Crystal record: LaMo2Sn2C (P4/mmm)

LaMo2Sn2C was modelled from LaMo2Si2C (P4/mmm; itself a constructed crystal) by replacing Si by Sn.

We optimised the atoms and lattice with plane-wave r2SCAN, keeping the symmetry. For comparison we relaxed it with the hybrid HSE06 and PBEsol.

Computing times, on virtual CPUs of a shared Intel Xeon server
Method | k-points | One run
r2SCAN | 9×9×7 | 78 s on 1 CPU
PBEsol | 9×9×7 | 92 s on 1 CPU
r2SCAN+SOC | 9×9×7 | 3.1 min on 1 CPU
HSE06 | 7×7×6 | 2.1 min on 4 CPUs
HSE12s | 7×7×6 | 2.3 min on 4 CPUs
One run is the wall time to compute the 6-atom cell from scratch, at fixed geometry with those k-points, plus any analysis of its bands, orbitals and charges, which differs between methods.

A machine-learned potential finds that this structure, once disturbed, distorts and gains at least 19 meV per atom. The formation energy's elemental references include diamond-cubic C. HSE06 tends to make a metal's bands too wide and its moments too large, so a GGA is often nearer to measurement. The density of states is a broadened average over interpolated bands, and can be 20% or more from the value at the Fermi level itself.

{"space_group": "P4/mmm (No. 123)", "abc_angstrom": [4.351, 4.351, 6.166], "angles": [90, 90, 90], "sites": [["C", "1b", 0, 0, 0.5], ["Sn", "2h", 0.5, 0.5, 0.225], ["Mo", "2e", 0, 0.5, 0.5], ["La", "1a", 0, 0, 0]]}

At 0 K, r2SCAN finds no imaginary vibration at the zone centre, though the machine-learned potential PET-OMAD-S finds it unstable, with imaginary vibration at the zone centre (down to 64i cm⁻¹).

Formation energy (eV/atom): r2SCAN gives −0.227, HSE06 gives −0.211, PBEsol gives −0.231
Volume per atom (Å³): r2SCAN gives 19.45, HSE06 gives 19.13, PBEsol gives 18.94
Bulk modulus (GPa): HSE06 gives 149, PBEsol gives 147
Density of states at E_F (states/eV per atom): r2SCAN gives 0.58, HSE06 gives 0.40, PBEsol gives 0.65
Shear modulus (GPa): HSE06 gives 87, PBEsol gives 78
Debye temperature from elasticity (K): HSE06 gives 399, PBEsol gives 378

It has no band gap in r2SCAN, and the states at the Fermi level are mainly Mo d. It has none in HSE06 or HSE12s either.